Relaxed structures from a DFT study of interstitial H at the C core of the basal 90° Shockley partial in SiC (P63mc)

They can include metastable forms and reference structures, such as a clean host or a free molecule. Learned potentials proposed many of the starting structures, and made any amorphous part.

The defect in the dipole's cell (C448HSi448, net moment 1 μB), relaxed in r2SCAN:
897
Lattice="19.5304 -20.1947 -1.4829 17.7455 20.1947 1.5496 0 0 12.3107" pbc="T T T"
C 7.029 -2.926 -0.053
Si 5.33 -2.239 -0.082
C 19.093 -17.971 -0.026
Si 20.89 -17.346 -0.022
C 20.977 -15.452 -0.002
C 15.685 -15.426 -0.012
Si 17.459 -14.803 -0.004
Si 22.769 -14.826 0.006
C 17.498 -12.91 0.015
C 22.812 -12.921 0.027
Si 15.736 -12.278 0.014
Si 21.039 -12.287 0.024
Si 26.384 -12.312 0.047
C 10.429 -10.41 0.022
C 15.738 -10.4 0.03
C 21.053 -10.392 0.04
Si 13.966 -9.782 0.03
Si 19.274 -9.763 0.038
Si 24.619 -9.747 0.049
C 8.652 -7.94 0.009
C 13.949 -7.905 0.045
Si 10.425 -7.347 0.038
Si 15.707 -7.271 0.05
C 31.812 -5.32 0.028
Si 6.947 -4.816 -0.017
Si 28.182 -4.577 0.035
C 33.732 -2.814 -0.003
C 28.172 -2.603 0
Si 31.965 -2.152 -0.021
C 26.398 -10.396 0.052
C 19.256 -7.868 0.054
C 24.618 -7.831 0.062
C 29.973 -7.829 0.05
Si 21.028 -7.233 0.061
Si 26.402 -7.179 0.064
C 10.424 -5.496 0.06
C 15.666 -5.393 0.067
C 20.978 -5.342 0.079
C 26.387 -5.258 0.078
Si 12.17 -4.844 0.065
Si 17.413 -4.739 0.076
Si 22.747 -4.694 0.089
C 12.154 -2.981 0.096
C 17.316 -2.847 0.094
C 22.634 -2.801 0.117
Si 10.407 -2.425 0.116
Si 15.531 -2.238 0.094
Si 20.81 -2.19 0.108
Si 26.231 -2.075 0.128
C 15.352 -0.35 0.1
C 20.594 -0.306 0.126
Si 13.557 0.251 0.105
Si 18.792 0.318 0.11
Si 24.054 0.37 0.188
C 10.415 -0.598 0.266
C 25.847 -0.22 0.296
C 29.619 -0.195 1.302
C 8.019 -0.412 1.384
C 2.895 -0.317 1.427
Si 4.709 0.295 1.397
Si 31.408 0.385 1.426
Si 18.237 -17.335 1.514
C 23.646 -15.469 1.544
C 18.323 -15.443 1.533
Si 14.83 -14.777 1.53
Si 20.105 -14.813 1.54
C 14.855 -12.895 1.55
Si 13.091 -12.271 1.55
Si 7.772 -7.332 1.541
C 7.786 -5.47 1.529
C 4.428 -2.868 1.467
C 30.998 -2.761 1.531
Si 7.878 -2.312 1.495
Si 2.7 -2.213 1.465
Si 34.664 -2.188 1.53
Si 29.209 -2.052 1.499
C 34.87 -0.294 1.493
Si 36.671 0.332 1.509
C 4.913 2.185 1.452
C 31.582 2.274 1.5
Si 6.747 2.777 1.464
Si 33.355 2.881 1.515
Si 28.165 3.023 1.524
C 6.805 4.683 1.504
C 28.177 4.872 1.54
Si 29.947 5.453 1.539
C 12.204 9.77 1.548
Si 10.429 10.434 1.542
Si 15.775 10.401 1.549
C 15.799 12.305 1.531
C 21.105 12.291 1.538
Si 17.584 12.929 1.53
Si 22.878 12.901 1.541
Si 12.242 12.97 1.528
C 17.642 14.822 1.511
C 22.918 14.783 1.522
Si 14.097 15.482 1.506
Si 19.433 15.452 1.509
C 19.547 17.349 1.481
Si 17.803 17.994 1.479
C 20.149 -12.915 1.559
C 25.483 -12.941 1.581
Si 18.382 -12.285 1.558
Si 23.708 -12.293 1.572
C 13.089 -10.405 1.565
C 18.391 -10.397 1.574
C 23.725 -10.389 1.584
Si 11.314 -9.801 1.564
Si 16.617 -9.77 1.573
Si 21.943 -9.755 1.583
Si 27.291 -9.748 1.594
C 11.307 -7.939 1.575
C 16.596 -7.882 1.59
C 21.932 -7.852 1.598
C 27.298 -7.82 1.6
Si 13.063 -7.303 1.589
Si 18.36 -7.249 1.596
Si 23.711 -7.21 1.604
Si 29.081 -7.173 1.588
C 13.039 -5.432 1.612
C 18.309 -5.362 1.615
C 23.672 -5.312 1.622
C 29.094 -5.238 1.575
Si 9.545 -4.877 1.591
Si 14.787 -4.782 1.614
Si 20.067 -4.718 1.622
Si 30.925 -4.662 1.564
Si 25.451 -4.646 1.627
C 9.559 -3.024 1.632
C 14.723 -2.906 1.638
C 19.954 -2.825 1.644
Si 12.963 -2.335 1.639
Si 18.151 -2.209 1.64
H 11.816 -0.281 1.6
C 10.338 2.055 1.626
C 15.942 2.189 1.629
C 21.253 2.229 1.636
C 26.43 2.392 1.635
Si 12.24 2.674 1.621
Si 17.704 2.831 1.625
Si 22.99 2.879 1.639
C 12.201 4.613 1.589
C 17.613 4.72 1.601
C 22.922 4.763 1.606
Si 8.612 5.291 1.555
Si 13.998 5.298 1.591
Si 19.379 5.363 1.601
Si 24.664 5.436 1.594
C 8.629 7.22 1.551
C 13.98 7.216 1.572
C 19.338 7.257 1.58
C 24.643 7.306 1.576
C 29.953 7.322 1.558
Si 12.198 7.854 1.563
Si 17.556 7.875 1.574
Si 22.87 7.9 1.578
Si 28.179 7.926 1.561
C 17.549 9.767 1.556
C 22.858 9.773 1.564
Si 21.091 10.402 1.557
Si 26.399 10.39 1.567
C 25.359 -2.746 1.664
Si 23.498 -2.157 1.662
C 12.883 -0.482 1.667
C 17.951 -0.324 1.653
C 23.229 -0.279 1.713
Si 16.144 0.297 1.656
Si 21.431 0.338 1.671
Si 9.756 0.212 1.756
Si 26.626 0.547 1.877
Si 28.832 0.55 2.805
Si 7.232 0.238 2.915
C 6.994 -2.965 3.017
Si 5.299 -2.255 3.012
C 5.461 -0.355 2.968
C 32.232 -0.264 2.979
Si 2.046 0.32 2.981
Si 34.029 0.347 3.027
C 7.599 2.124 3.029
C 2.224 2.212 2.998
C 29.006 2.396 3.042
Si 4.034 2.829 3.001
Si 30.764 2.944 3.046
Si 5.918 5.339 3.046
C 14.974 14.837 3.048
Si 16.776 15.462 3.046
C 16.889 17.36 3.023
C 19.092 -17.972 3.053
Si 20.888 -17.346 3.059
C 20.976 -15.451 3.077
C 15.685 -15.426 3.066
Si 17.459 -14.803 3.074
Si 22.767 -14.824 3.086
C 17.498 -12.91 3.093
C 22.811 -12.92 3.106
Si 15.735 -12.278 3.092
Si 21.039 -12.287 3.102
Si 26.383 -12.311 3.127
C 10.429 -10.41 3.099
C 15.738 -10.4 3.108
C 21.053 -10.392 3.118
C 26.398 -10.395 3.13
Si 13.965 -9.781 3.108
Si 19.274 -9.763 3.117
Si 24.619 -9.747 3.127
C 8.65 -7.939 3.085
C 13.949 -7.904 3.125
C 19.257 -7.867 3.133
C 24.618 -7.831 3.14
C 29.973 -7.828 3.128
Si 10.421 -7.341 3.108
Si 15.707 -7.269 3.134
Si 21.028 -7.233 3.139
Si 26.402 -7.178 3.142
C 10.412 -5.486 3.127
C 31.812 -5.32 3.105
Si 6.931 -4.836 3.054
Si 12.142 -4.81 3.145
Si 28.182 -4.577 3.112
C 33.732 -2.815 3.075
C 28.172 -2.603 3.077
Si 31.965 -2.152 3.057
C 34.199 2.238 3.053
C 9.498 4.635 3.12
C 14.925 4.693 3.134
C 20.277 4.737 3.144
C 25.546 4.836 3.133
C 30.81 4.818 3.073
Si 11.304 5.277 3.121
Si 16.703 5.344 3.133
Si 22.031 5.384 3.141
Si 27.3 5.471 3.089
C 11.304 7.206 3.102
C 16.666 7.243 3.114
C 21.996 7.271 3.12
C 27.295 7.331 3.099
Si 9.526 7.861 3.091
Si 14.878 7.86 3.106
Si 20.219 7.885 3.115
Si 25.52 7.919 3.111
C 9.536 9.785 3.081
C 14.879 9.762 3.089
C 20.208 9.769 3.097
C 25.512 9.781 3.106
Si 13.103 10.41 3.084
Si 18.438 10.402 3.091
Si 23.74 10.396 3.1
C 13.126 12.323 3.069
C 18.458 12.298 3.072
C 23.744 12.272 3.084
Si 14.919 12.94 3.066
Si 20.235 12.921 3.073
C 20.288 14.81 3.053
Si 22.068 15.43 3.052
C 15.663 -5.39 3.156
C 20.978 -5.342 3.158
C 26.388 -5.257 3.155
Si 17.409 -4.736 3.158
Si 22.747 -4.694 3.167
C 12.085 -2.914 3.171
C 17.305 -2.844 3.18
C 22.634 -2.8 3.196
Si 10.307 -2.372 3.212
Si 15.515 -2.233 3.184
Si 20.809 -2.189 3.187
Si 26.232 -2.075 3.205
C 15.302 -0.346 3.211
C 20.594 -0.305 3.206
Si 13.473 0.254 3.243
Si 18.79 0.319 3.192
C 13.223 2.136 3.167
C 18.611 2.211 3.168
C 23.87 2.262 3.184
Si 9.475 2.713 3.152
Si 15.008 2.801 3.156
Si 20.361 2.851 3.169
Si 25.571 2.974 3.171
Si 24.055 0.371 3.266
C 25.848 -0.22 3.373
C 9.741 -0.549 3.534
C 8.211 -0.557 4.247
C 29.619 -0.195 4.379
C 2.872 -0.318 4.532
Si 4.671 0.301 4.516
Si 31.408 0.385 4.504
C 4.897 2.192 4.546
C 17.987 19.889 4.533
Si 18.236 -17.334 4.593
C 23.643 -15.464 4.626
C 18.322 -15.442 4.611
Si 14.83 -14.777 4.607
Si 20.103 -14.812 4.618
C 14.855 -12.894 4.627
C 20.149 -12.914 4.637
Si 13.09 -12.27 4.628
Si 18.381 -12.285 4.635
C 13.087 -10.404 4.642
Si 11.313 -9.799 4.639
C 11.303 -7.935 4.648
Si 7.769 -7.339 4.619
C 7.78 -5.482 4.606
Si 30.925 -4.662 4.641
C 4.418 -2.879 4.557
C 30.998 -2.761 4.608
Si 7.864 -2.39 4.551
Si 2.693 -2.215 4.553
Si 34.664 -2.188 4.609
Si 29.21 -2.052 4.577
C 34.869 -0.294 4.573
Si 36.669 0.331 4.591
C 31.582 2.274 4.577
Si 6.732 2.792 4.563
Si 33.355 2.881 4.593
Si 28.165 3.023 4.602
C 6.798 4.693 4.593
C 28.177 4.872 4.617
Si 8.609 5.296 4.645
Si 29.947 5.453 4.616
C 8.629 7.224 4.633
C 13.988 7.23 4.65
C 29.953 7.322 4.636
Si 12.2 7.855 4.639
Si 28.179 7.926 4.639
C 12.204 9.771 4.624
C 17.549 9.767 4.632
C 22.858 9.773 4.64
Si 10.429 10.435 4.619
Si 15.774 10.401 4.625
Si 21.089 10.4 4.634
Si 26.399 10.39 4.643
C 15.798 12.304 4.607
C 21.1 12.287 4.616
Si 17.583 12.929 4.607
Si 22.872 12.895 4.618
Si 12.242 12.971 4.605
C 17.641 14.822 4.589
C 22.906 14.771 4.6
Si 14.098 15.482 4.583
Si 19.431 15.451 4.588
C 19.545 17.349 4.563
Si 17.801 17.993 4.558
C 25.482 -12.938 4.662
Si 23.707 -12.291 4.651
C 18.39 -10.397 4.651
C 23.725 -10.387 4.662
Si 16.616 -9.769 4.651
Si 21.943 -9.755 4.66
Si 27.291 -9.747 4.672
C 16.597 -7.882 4.669
C 21.933 -7.852 4.676
C 27.298 -7.819 4.677
Si 13.058 -7.295 4.66
Si 18.36 -7.248 4.674
Si 23.711 -7.21 4.682
Si 29.081 -7.172 4.666
C 13.024 -5.419 4.681
C 18.309 -5.361 4.694
C 23.673 -5.311 4.7
C 29.095 -5.238 4.653
Si 9.544 -4.901 4.673
Si 14.762 -4.757 4.69
Si 20.066 -4.717 4.701
Si 25.452 -4.646 4.705
C 9.553 -3.067 4.73
C 14.661 -2.864 4.713
C 19.952 -2.824 4.723
C 25.36 -2.746 4.741
Si 12.87 -2.264 4.727
Si 18.147 -2.205 4.719
Si 23.499 -2.157 4.739
C 17.945 -0.32 4.732
Si 16.134 0.302 4.737
Si 21.434 0.339 4.748
C 10.487 2.099 4.708
C 15.937 2.194 4.702
C 21.254 2.23 4.713
C 26.43 2.392 4.712
Si 12.291 2.759 4.699
Si 17.702 2.834 4.7
Si 22.991 2.879 4.716
C 12.229 4.662 4.667
C 17.613 4.722 4.677
C 22.923 4.764 4.683
Si 14.014 5.321 4.668
Si 19.378 5.364 4.677
Si 24.664 5.436 4.671
C 19.338 7.257 4.657
C 24.643 7.306 4.654
Si 17.556 7.875 4.65
Si 22.87 7.9 4.655
C 12.559 -0.385 4.782
C 23.231 -0.278 4.79
Si 10.671 0.204 4.914
Si 26.627 0.547 4.955
Si 7.46 0.212 5.876
Si 28.832 0.55 5.882
C 5.588 -0.356 5.995
C 19.089 -17.97 6.132
Si 20.885 -17.342 6.138
C 15.685 -15.425 6.143
Si 6.933 -4.849 6.136
C 7.001 -2.979 6.101
Si 5.321 -2.252 6.081
Si 31.965 -2.152 6.135
C 32.231 -0.264 6.057
Si 2.039 0.323 6.072
Si 34.027 0.347 6.106
C 7.664 2.113 6.072
C 2.219 2.215 6.083
C 34.198 2.238 6.131
C 29.006 2.396 6.119
Si 4.03 2.835 6.086
Si 30.764 2.944 6.123
Si 5.916 5.343 6.129
C 13.126 12.324 6.146
C 18.456 12.297 6.15
Si 14.919 12.94 6.143
C 14.974 14.837 6.126
C 20.284 14.806 6.132
Si 22.064 15.422 6.134
Si 16.775 15.462 6.125
C 16.889 17.36 6.103
C 20.973 -15.449 6.156
Si 17.458 -14.802 6.152
Si 22.765 -14.822 6.165
C 17.497 -12.909 6.17
C 22.809 -12.918 6.184
Si 15.735 -12.278 6.169
Si 21.038 -12.286 6.18
Si 26.385 -12.31 6.204
C 10.429 -10.41 6.176
C 15.736 -10.399 6.185
C 21.053 -10.391 6.195
C 26.399 -10.394 6.208
Si 13.964 -9.779 6.183
Si 19.274 -9.762 6.194
Si 24.619 -9.747 6.205
C 8.649 -7.943 6.163
C 13.945 -7.9 6.197
C 19.257 -7.867 6.21
C 24.619 -7.831 6.218
C 29.973 -7.827 6.206
Si 10.422 -7.349 6.189
Si 15.703 -7.262 6.206
Si 21.029 -7.233 6.217
Si 26.402 -7.178 6.22
C 10.415 -5.499 6.209
C 15.655 -5.379 6.225
C 20.979 -5.342 6.235
C 26.388 -5.257 6.233
C 31.812 -5.32 6.183
Si 12.145 -4.816 6.226
Si 17.403 -4.732 6.232
Si 22.747 -4.694 6.244
Si 28.183 -4.577 6.19
C 33.732 -2.814 6.153
C 28.173 -2.603 6.155
C 13.242 2.165 6.246
C 18.612 2.214 6.242
Si 9.532 2.695 6.215
Si 15.02 2.811 6.237
Si 20.362 2.853 6.245
Si 25.571 2.974 6.249
C 9.518 4.629 6.193
C 14.934 4.704 6.212
C 20.277 4.739 6.22
C 25.546 4.836 6.211
C 30.81 4.817 6.15
Si 11.315 5.291 6.2
Si 16.708 5.349 6.212
Si 22.032 5.385 6.218
Si 27.3 5.47 6.167
C 11.307 7.216 6.181
C 16.67 7.248 6.193
C 21.997 7.271 6.197
C 27.295 7.331 6.176
Si 9.527 7.866 6.17
Si 14.883 7.867 6.185
Si 20.219 7.884 6.193
Si 25.52 7.919 6.189
C 9.536 9.788 6.159
C 14.881 9.767 6.167
C 20.207 9.768 6.175
C 25.512 9.781 6.183
Si 13.103 10.411 6.161
Si 18.437 10.401 6.168
Si 23.739 10.392 6.177
C 23.741 12.266 6.161
Si 20.232 12.918 6.151
C 12.088 -2.932 6.262
C 17.291 -2.839 6.251
C 22.635 -2.8 6.273
Si 10.322 -2.397 6.299
Si 15.494 -2.224 6.253
Si 20.811 -2.188 6.263
Si 26.232 -2.075 6.283
C 15.264 -0.339 6.271
C 20.597 -0.304 6.28
Si 13.425 0.272 6.302
Si 18.794 0.322 6.264
Si 24.057 0.371 6.343
C 23.87 2.262 6.262
C 25.849 -0.219 6.451
C 9.898 -0.564 6.589
C 8.305 -0.55 7.293
C 29.618 -0.195 7.457
C 4.433 -2.872 7.63
Si 7.895 -2.383 7.617
Si 2.707 -2.213 7.627
C 2.918 -0.317 7.594
Si 4.748 0.296 7.56
Si 31.406 0.385 7.582
C 4.924 2.188 7.611
Si 6.767 2.772 7.619
C 19.543 17.347 7.646
Si 17.799 17.993 7.64
C 17.982 19.89 7.619
Si 18.234 -17.333 7.671
C 23.647 -15.467 7.698
C 18.321 -15.441 7.689
Si 14.83 -14.777 7.685
Si 20.102 -14.811 7.696
C 14.855 -12.895 7.705
C 20.148 -12.913 7.715
C 25.483 -12.941 7.735
Si 13.09 -12.271 7.705
Si 18.381 -12.284 7.713
Si 23.708 -12.292 7.727
C 13.088 -10.405 7.719
C 18.389 -10.396 7.728
C 23.725 -10.388 7.74
Si 11.314 -9.803 7.718
Si 16.615 -9.768 7.727
Si 21.943 -9.755 7.738
Si 27.291 -9.746 7.749
C 11.305 -7.941 7.727
C 16.595 -7.88 7.742
Si 7.769 -7.342 7.699
Si 13.06 -7.299 7.738
Si 18.359 -7.247 7.749
Si 29.081 -7.172 7.744
C 7.784 -5.486 7.686
C 29.094 -5.238 7.731
Si 30.925 -4.662 7.719
C 30.998 -2.761 7.686
Si 34.663 -2.188 7.688
Si 29.209 -2.052 7.655
C 34.867 -0.293 7.652
Si 36.665 0.333 7.671
C 31.582 2.274 7.655
Si 33.354 2.881 7.671
Si 28.165 3.023 7.679
C 6.811 4.682 7.661
C 12.236 4.67 7.745
C 28.177 4.871 7.695
Si 8.62 5.29 7.716
Si 14.021 5.328 7.746
Si 24.664 5.436 7.749
Si 29.946 5.453 7.694
C 8.632 7.222 7.708
C 13.991 7.236 7.727
C 19.34 7.258 7.735
C 24.644 7.306 7.731
C 29.953 7.322 7.713
Si 12.202 7.86 7.718
Si 17.558 7.877 7.729
Si 22.869 7.899 7.733
Si 28.18 7.926 7.716
C 12.205 9.774 7.703
C 17.55 9.769 7.711
C 22.857 9.771 7.718
Si 10.429 10.437 7.697
Si 15.775 10.403 7.704
Si 21.088 10.398 7.712
Si 26.398 10.388 7.721
C 15.798 12.306 7.686
C 21.099 12.285 7.693
Si 17.583 12.929 7.686
Si 22.871 12.89 7.697
Si 12.242 12.971 7.683
C 17.641 14.821 7.668
C 22.907 14.765 7.679
Si 14.098 15.482 7.661
Si 19.43 15.45 7.668
C 21.933 -7.852 7.753
C 27.298 -7.819 7.755
Si 23.711 -7.21 7.759
C 13.029 -5.427 7.758
C 18.307 -5.36 7.767
C 23.673 -5.311 7.777
Si 9.549 -4.91 7.753
Si 14.764 -4.757 7.767
Si 20.066 -4.717 7.776
Si 25.452 -4.646 7.782
C 9.567 -3.079 7.814
C 14.669 -2.865 7.791
C 19.952 -2.824 7.796
C 25.36 -2.746 7.819
Si 12.884 -2.264 7.807
Si 18.146 -2.205 7.789
Si 23.499 -2.156 7.816
C 17.947 -0.319 7.796
Si 16.137 0.305 7.794
Si 21.435 0.339 7.823
C 10.511 2.089 7.79
C 15.947 2.198 7.778
C 21.254 2.231 7.79
C 26.43 2.392 7.79
Si 12.309 2.767 7.779
Si 17.708 2.836 7.777
Si 22.99 2.88 7.794
C 17.617 4.725 7.755
C 22.922 4.764 7.761
Si 19.381 5.366 7.755
C 12.599 -0.379 7.873
C 23.232 -0.278 7.867
Si 10.718 0.191 8.021
Si 26.627 0.547 8.033
Si 7.511 0.214 8.96
Si 28.831 0.55 8.96
C 5.626 -0.354 9.068
C 32.23 -0.264 9.135
Si 2.058 0.322 9.134
C 7.685 2.112 9.145
C 19.093 -17.97 9.207
Si 20.889 -17.344 9.211
C 15.685 -15.425 9.222
C 20.976 -15.45 9.231
Si 17.458 -14.802 9.23
Si 22.768 -14.825 9.239
C 17.497 -12.91 9.248
Si 15.735 -12.278 9.247
C 8.65 -7.942 9.243
Si 6.942 -4.838 9.213
C 7.025 -2.962 9.177
C 33.731 -2.815 9.231
C 28.172 -2.603 9.233
Si 5.339 -2.247 9.155
Si 31.964 -2.152 9.213
Si 34.025 0.348 9.184
C 2.227 2.215 9.153
C 34.197 2.238 9.209
C 29.006 2.396 9.197
Si 4.04 2.831 9.151
Si 30.764 2.944 9.201
C 30.809 4.817 9.228
Si 5.92 5.338 9.198
Si 27.3 5.47 9.245
Si 9.528 7.867 9.246
C 9.537 9.789 9.236
C 14.881 9.768 9.246
Si 13.104 10.412 9.24
Si 18.437 10.402 9.247
C 13.126 12.324 9.225
C 18.457 12.298 9.228
C 23.742 12.265 9.24
Si 14.919 12.94 9.222
Si 20.234 12.919 9.229
C 14.974 14.837 9.204
C 20.288 14.808 9.21
Si 22.07 15.426 9.211
Si 16.775 15.462 9.203
C 16.887 17.36 9.182
C 22.811 -12.92 9.261
Si 21.039 -12.287 9.258
Si 26.384 -12.311 9.28
C 10.43 -10.41 9.255
C 15.738 -10.4 9.262
C 21.053 -10.392 9.273
C 26.398 -10.395 9.285
Si 13.966 -9.782 9.261
Si 19.274 -9.763 9.271
Si 24.619 -9.747 9.283
C 13.949 -7.906 9.273
C 19.257 -7.867 9.286
C 24.619 -7.831 9.295
C 29.973 -7.828 9.284
Si 10.425 -7.353 9.268
Si 15.705 -7.265 9.282
Si 21.028 -7.233 9.293
Si 26.402 -7.178 9.297
C 10.422 -5.505 9.288
C 15.661 -5.383 9.3
C 20.979 -5.342 9.311
C 26.388 -5.257 9.311
C 31.812 -5.32 9.261
Si 12.153 -4.825 9.302
Si 17.409 -4.734 9.308
Si 22.747 -4.694 9.321
Si 28.182 -4.577 9.268
C 12.106 -2.941 9.338
C 17.305 -2.842 9.325
C 22.635 -2.8 9.349
Si 15.515 -2.226 9.325
Si 20.811 -2.189 9.338
C 15.315 -0.34 9.335
Si 18.796 0.321 9.335
C 13.262 2.168 9.322
C 18.612 2.213 9.321
C 23.869 2.262 9.339
Si 9.552 2.696 9.288
Si 15.032 2.817 9.315
Si 20.362 2.852 9.324
Si 25.57 2.974 9.327
C 9.525 4.63 9.268
C 14.94 4.708 9.29
C 20.277 4.739 9.299
C 25.545 4.836 9.289
Si 11.319 5.295 9.277
Si 16.712 5.352 9.29
Si 22.032 5.385 9.296
C 11.308 7.218 9.259
C 16.672 7.25 9.271
C 21.997 7.271 9.275
C 27.295 7.331 9.254
Si 14.884 7.869 9.264
Si 20.22 7.885 9.272
Si 25.52 7.918 9.267
C 20.208 9.769 9.254
C 25.512 9.78 9.262
Si 23.739 10.392 9.256
Si 10.344 -2.402 9.376
Si 26.232 -2.075 9.361
C 20.597 -0.305 9.355
Si 13.505 0.275 9.354
Si 24.055 0.371 9.421
C 25.848 -0.22 9.529
C 9.95 -0.563 9.675
C 8.35 -0.536 10.406
C 29.618 -0.195 10.535
Si 4.747 0.298 10.624
Si 18.237 -17.334 10.747
C 4.437 -2.869 10.701
Si 7.92 -2.366 10.702
Si 2.709 -2.212 10.699
Si 29.209 -2.052 10.733
C 2.918 -0.316 10.662
C 34.87 -0.293 10.727
Si 36.67 0.332 10.742
Si 31.406 0.385 10.66
C 4.923 2.189 10.679
C 31.581 2.274 10.733
Si 6.761 2.775 10.683
Si 33.354 2.881 10.749
C 6.809 4.683 10.732
C 17.643 14.822 10.745
Si 14.097 15.482 10.739
Si 19.433 15.452 10.744
C 19.548 17.349 10.719
Si 17.804 17.994 10.715
C 17.994 19.89 10.689
C 23.648 -15.469 10.775
C 18.323 -15.442 10.766
Si 14.83 -14.777 10.763
Si 20.104 -14.813 10.773
C 14.855 -12.895 10.783
C 20.149 -12.914 10.792
C 25.484 -12.942 10.812
Si 13.091 -12.271 10.783
Si 18.382 -12.285 10.79
Si 23.709 -12.294 10.804
C 13.089 -10.405 10.797
C 18.391 -10.397 10.806
C 23.725 -10.389 10.817
Si 11.314 -9.803 10.797
Si 16.616 -9.77 10.804
Si 21.943 -9.756 10.816
Si 27.291 -9.748 10.827
C 11.306 -7.94 10.808
C 16.596 -7.883 10.819
C 21.932 -7.852 10.83
C 27.298 -7.82 10.833
Si 7.77 -7.336 10.777
Si 13.064 -7.307 10.814
Si 18.36 -7.249 10.827
Si 23.711 -7.21 10.837
Si 29.081 -7.173 10.821
C 7.787 -5.476 10.767
C 13.04 -5.439 10.831
C 18.31 -5.362 10.844
C 29.094 -5.238 10.809
Si 9.556 -4.911 10.829
Si 14.775 -4.767 10.843
Si 30.924 -4.662 10.797
C 30.997 -2.761 10.764
Si 34.664 -2.188 10.764
Si 28.165 3.023 10.757
C 12.242 4.672 10.823
C 17.616 4.724 10.835
C 22.922 4.764 10.839
C 28.177 4.872 10.773
Si 8.616 5.296 10.784
Si 14.022 5.328 10.824
Si 19.38 5.365 10.834
Si 24.664 5.435 10.827
Si 29.947 5.453 10.772
C 8.63 7.224 10.782
C 13.991 7.235 10.804
C 19.339 7.258 10.814
C 24.644 7.306 10.81
C 29.953 7.322 10.791
Si 12.202 7.858 10.797
Si 17.557 7.877 10.808
Si 22.87 7.899 10.811
Si 28.18 7.926 10.794
C 12.205 9.773 10.781
C 17.55 9.768 10.79
C 22.858 9.772 10.797
Si 10.429 10.436 10.775
Si 15.775 10.402 10.783
Si 21.09 10.4 10.79
Si 26.398 10.388 10.8
C 15.799 12.305 10.765
C 21.102 12.287 10.771
Si 17.584 12.929 10.764
Si 22.875 12.895 10.774
Si 12.242 12.971 10.761
C 22.914 14.773 10.756
C 23.672 -5.311 10.855
Si 20.068 -4.718 10.853
Si 25.451 -4.646 10.86
C 9.585 -3.084 10.887
C 14.697 -2.876 10.864
C 19.957 -2.825 10.873
C 25.359 -2.746 10.897
Si 12.923 -2.28 10.872
Si 18.155 -2.208 10.866
Si 23.498 -2.157 10.894
C 12.722 -0.39 10.896
C 17.963 -0.322 10.873
C 23.229 -0.279 10.945
Si 16.164 0.301 10.869
Si 21.431 0.338 10.902
C 10.533 2.095 10.864
C 15.945 2.194 10.861
C 21.253 2.229 10.869
C 26.43 2.392 10.868
Si 12.32 2.773 10.854
Si 17.707 2.835 10.858
Si 22.99 2.879 10.872
Si 10.907 0.207 11.021
Si 26.626 0.547 11.111
Si 28.831 0.55 12.039
C 5.594 -0.349 12.14
Si 7.469 0.234 12.076
C 32.232 -0.264 12.212
Si 2.052 0.322 12.204
C 7.658 2.129 12.215
C 2.227 2.214 12.227
Si 4.04 2.828 12.225
Si 34.028 0.348 12.26
C 34.198 2.238 12.286
C 29.006 2.396 12.275
Si 9.51 2.715 12.338
Si 30.764 2.944 12.279
C 9.511 4.638 12.333
C 30.809 4.818 12.306
Si 5.92 5.336 12.273
Si 27.3 5.47 12.323
C 11.307 7.21 12.337
C 16.668 7.245 12.349
C 27.295 7.331 12.332
Si 9.527 7.863 12.323
Si 14.879 7.861 12.344
Si 20.22 7.885 12.35
Si 25.52 7.919 12.345
C 9.536 9.786 12.314
C 14.88 9.764 12.326
C 20.208 9.77 12.332
C 25.512 9.78 12.34
Si 13.103 10.41 12.318
Si 18.438 10.402 12.325
Si 23.74 10.394 12.334
C 13.126 12.323 12.302
C 18.459 12.298 12.306
C 23.743 12.269 12.318
Si 14.919 12.94 12.3
Si 20.236 12.921 12.306
C 14.974 14.837 12.281
C 20.291 14.81 12.287
Si 22.073 15.43 12.286
Si 16.775 15.463 12.28
C 16.889 17.36 12.256
C 13.242 2.136 12.406
C 18.611 2.211 12.401
C 23.869 2.262 12.417
Si 15.018 2.806 12.4
Si 20.361 2.851 12.403
Si 25.57 2.974 12.404
C 14.93 4.697 12.369
C 20.277 4.737 12.377
C 25.545 4.836 12.367
Si 11.31 5.283 12.353
Si 16.706 5.346 12.37
Si 22.031 5.384 12.374
C 21.996 7.271 12.353
C 17.991 19.89 13.762
